Relaxed structures: Ba2Y2Ge2O

In Ba2Y2Ge2O, one O atom in 5 was replaced by N, P or S. All runs used one cell of 35 atoms, in which the atoms and the lattice relaxed.

Ba2Y2Ge2O (I4/mmm), relaxed in HSE06:
{"group": "I4/mmm", "cell": {"a": 4.697, "c": 17.528}, "sites": [["Ba", "4e", 0, 0, 0.1731], ["Ge", "4e", 0, 0, 0.3842], ["O", "2a", 0, 0, 0], ["Y", "4c", 0, 0.5, 0]]}

N substituting for O in Ba2Y2Ge2O (I4/mmm), 1 in 5, relaxed in r2SCAN:
{"group": "I4/m", "cell": {"a": 10.548, "c": 17.423}, "sites": [["Ba", "4e", 0, 0, 0.1704], ["Ba", "16i", 0.0999, 0.7006, 0.3264], ["Ge", "4e", 0, 0, 0.3845], ["Ge", "16i", 0.1007, 0.6981, 0.1162], ["N", "2a", 0, 0, 0], ["O", "8h", 0.0978, 0.7008, 0.5], ["Y", "4c", 0, 0.5, 0], ["Y", "8h", 0.0981, 0.1977, 0], ["Y", "8h", 0.1011, 0.1999, 0.5]]}

N substituting for O in Ba2Y2Ge2O (I4/mmm), 1 in 5, relaxed in PBEsol:
{"group": "I4/m", "cell": {"a": 10.429, "c": 17.131}, "sites": [["Ba", "4e", 0, 0, 0.1708], ["Ba", "16i", 0.0999, 0.7007, 0.3257], ["Ge", "4e", 0, 0, 0.3838], ["Ge", "16i", 0.1006, 0.6983, 0.117], ["N", "2a", 0, 0, 0], ["O", "8h", 0.0979, 0.7007, 0.5], ["Y", "4c", 0, 0.5, 0], ["Y", "8h", 0.0985, 0.1982, 0], ["Y", "8h", 0.101, 0.1999, 0.5]]}

N substituting for O in Ba2Y2Ge2O (I4/mmm), 1 in 5, relaxed in HSE06:
{"group": "I4/m", "cell": {"a": 10.537, "c": 17.489}, "sites": [["Ba", "4e", 0, 0, 0.1701], ["Ba", "16i", 0.1, 0.7005, 0.3267], ["Ge", "4e", 0, 0, 0.3849], ["Ge", "16i", 0.1007, 0.6982, 0.1162], ["N", "2a", 0, 0, 0], ["O", "8h", 0.0974, 0.701, 0.5], ["Y", "4c", 0, 0.5, 0], ["Y", "8h", 0.0975, 0.1974, 0], ["Y", "8h", 0.1013, 0.2001, 0.5]]}

P substituting for O in Ba2Y2Ge2O (I4/mmm), 1 in 5, relaxed in r2SCAN:
{"group": "I4/m", "cell": {"a": 10.732, "c": 17.433}, "sites": [["Ba", "4e", 0, 0, 0.1753], ["Ba", "16i", 0.0998, 0.701, 0.3258], ["Ge", "4e", 0, 0, 0.3842], ["Ge", "16i", 0.1013, 0.6953, 0.1156], ["O", "8h", 0.0939, 0.7041, 0.5], ["P", "2a", 0, 0, 0], ["Y", "4c", 0, 0.5, 0], ["Y", "8h", 0.0962, 0.1985, 0.5], ["Y", "8h", 0.1099, 0.2142, 0]]}

P substituting for O in Ba2Y2Ge2O (I4/mmm), 1 in 5, relaxed in PBEsol:
{"group": "I4/m", "cell": {"a": 10.61, "c": 17.132}, "sites": [["Ba", "4e", 0, 0, 0.1764], ["Ba", "16i", 0.0996, 0.7011, 0.3253], ["Ge", "4e", 0, 0, 0.3836], ["Ge", "16i", 0.1008, 0.6966, 0.1161], ["O", "8h", 0.0931, 0.7039, 0.5], ["P", "2a", 0, 0, 0], ["Y", "4c", 0, 0.5, 0], ["Y", "8h", 0.0973, 0.1979, 0.5], ["Y", "8h", 0.1094, 0.2151, 0]]}

P substituting for O in Ba2Y2Ge2O (I4/mmm), 1 in 5, relaxed in HSE06:
{"group": "I4/m", "cell": {"a": 10.717, "c": 17.487}, "sites": [["Ba", "4e", 0, 0, 0.1742], ["Ba", "16i", 0.1002, 0.7009, 0.3264], ["Ge", "4e", 0, 0, 0.3842], ["Ge", "16i", 0.1011, 0.6952, 0.1153], ["O", "8h", 0.0943, 0.7042, 0.5], ["P", "2a", 0, 0, 0], ["Y", "4c", 0, 0.5, 0], ["Y", "8h", 0.0955, 0.1989, 0.5], ["Y", "8h", 0.1103, 0.2142, 0]]}

S substituting for O in Ba2Y2Ge2O (I4/mmm), 1 in 5, relaxed in r2SCAN:
{"group": "I4/m", "cell": {"a": 10.688, "c": 17.462}, "sites": [["Ba", "4e", 0, 0, 0.1765], ["Ba", "16i", 0.1004, 0.7, 0.3253], ["Ge", "4e", 0, 0, 0.384], ["Ge", "16i", 0.1007, 0.697, 0.1158], ["O", "8h", 0.095, 0.7033, 0.5], ["S", "2a", 0, 0, 0], ["Y", "4c", 0, 0.5, 0], ["Y", "8h", 0.096, 0.1986, 0.5], ["Y", "8h", 0.1103, 0.2144, 0]]}

S substituting for O in Ba2Y2Ge2O (I4/mmm), 1 in 5, relaxed in PBEsol:
{"group": "I4/m", "cell": {"a": 10.566, "c": 17.207}, "sites": [["Ba", "4e", 0, 0, 0.1768], ["Ba", "16i", 0.1003, 0.7, 0.3254], ["Ge", "4e", 0, 0, 0.3832], ["Ge", "16i", 0.1005, 0.6978, 0.1164], ["O", "8h", 0.0943, 0.7032, 0.5], ["S", "2a", 0, 0, 0], ["Y", "4c", 0, 0.5, 0], ["Y", "8h", 0.0971, 0.1981, 0.5], ["Y", "8h", 0.1093, 0.2147, 0]]}

S substituting for O in Ba2Y2Ge2O (I4/mmm), 1 in 5, relaxed in r2SCANh:
{"group": "I4/m", "cell": {"a": 10.686, "c": 17.485}, "sites": [["Ba", "4e", 0, 0, 0.176], ["Ba", "16i", 0.1005, 0.6999, 0.3257], ["Ge", "4e", 0, 0, 0.3842], ["Ge", "16i", 0.1007, 0.6969, 0.1156], ["O", "8h", 0.0952, 0.7033, 0.5], ["S", "2a", 0, 0, 0], ["Y", "4c", 0, 0.5, 0], ["Y", "8h", 0.0957, 0.1988, 0.5], ["Y", "8h", 0.1105, 0.2142, 0]]}

S substituting for O in Ba2Y2Ge2O (I4/mmm), 1 in 5, relaxed in HSE06:
{"group": "I4/m", "cell": {"a": 10.676, "c": 17.512}, "sites": [["Ba", "4e", 0, 0, 0.1753], ["Ba", "16i", 0.1005, 0.7001, 0.326], ["Ge", "4e", 0, 0, 0.3841], ["Ge", "16i", 0.1006, 0.697, 0.1156], ["O", "8h", 0.0954, 0.7034, 0.5], ["S", "2a", 0, 0, 0], ["Y", "4c", 0, 0.5, 0], ["Y", "8h", 0.0954, 0.1989, 0.5], ["Y", "8h", 0.1105, 0.2143, 0]]}
